Hexagonal K5SeCl3 from first principles

This crystal was modelled from K5TeCl3 (P-62m; itself a randomly generated crystal) by replacing Te by Se.

We optimised the atoms and lattice with plane-wave LDA in GPAW, keeping the symmetry. We then ran the hybrid HSE06 (VASP) and PBEsol (Quantum ESPRESSO) on the result. For comparison we relaxed it with the machine-learned potential PET-OMAD-S.

Computing times, on virtual CPUs of a shared server
Method | k-points | One run
LDA (GPAW) | 3×3×5 | 98 s on 2 CPUs
PBEsol (Quantum ESPRESSO) | 3×3×5 | not given
HSE06 (VASP) | 2×2×3 | not given
PET-OMAD-S | n/a | under 1 s on 1 CPU
One run is the wall time to compute the 9-atom cell from scratch, at fixed geometry with those k-points, plus any analysis of its bands, orbitals and charges, which differs between methods.

A machine-learned potential finds that this structure, once disturbed, distorts and gains at least 106 meV per atom.

The crystal is hexagonal (P-62m). Its primitive cell in fractional coordinates:
a, b, c = 9.777, 9.777, 4.331 Å; α, β, γ = 90°, 90°, 120°
Cl 0 0.5508 0
Cl 0.4492 0.4492 0
Cl 0.5508 0 0
K 0.2254 0.2254 0.5
K 0.6667 0.3333 0
K 0.3333 0.6667 0
K 0.7746 0 0.5
K 0 0.7746 0.5
Se 0 0 0

Property | Method and value
Band gap (eV) | LDA gives 0.58, HSE06 gives 1.59, PBEsol gives 0.84
Formation energy (eV/atom) | LDA gives −1.555, PET-OMAD-S gives −1.479
Volume per atom (Å³) | LDA gives 39.84, PET-OMAD-S gives 43.21
Harmonic-mean electron mass (m_e) | LDA gives 0.451

In LDA the gap is direct; the valence edge is mainly Se p; the conduction edge is mainly K s and Cl s.

At 0 K, PET-OMAD-S finds it unstable, with imaginary vibration at the zone centre (down to 131i cm⁻¹).